Relaxed crystal structures

Li2O (I41/amd), relaxed in r2SCAN:
{"group": "I4_1/amd", "origin": 1, "cell": {"a": 3.58, "c": 9.994}, "sites": [["Li", "8e", 0, 0, 0.1925], ["O", "4a", 0, 0, 0]]}

Li2O (Pn-3m), relaxed in r2SCAN:
{"group": "Pn-3m", "origin": 1, "cell": {"a": 4.138}, "sites": [["Li", "4b", 0.25, 0.25, 0.25], ["O", "2a", 0, 0, 0]]}
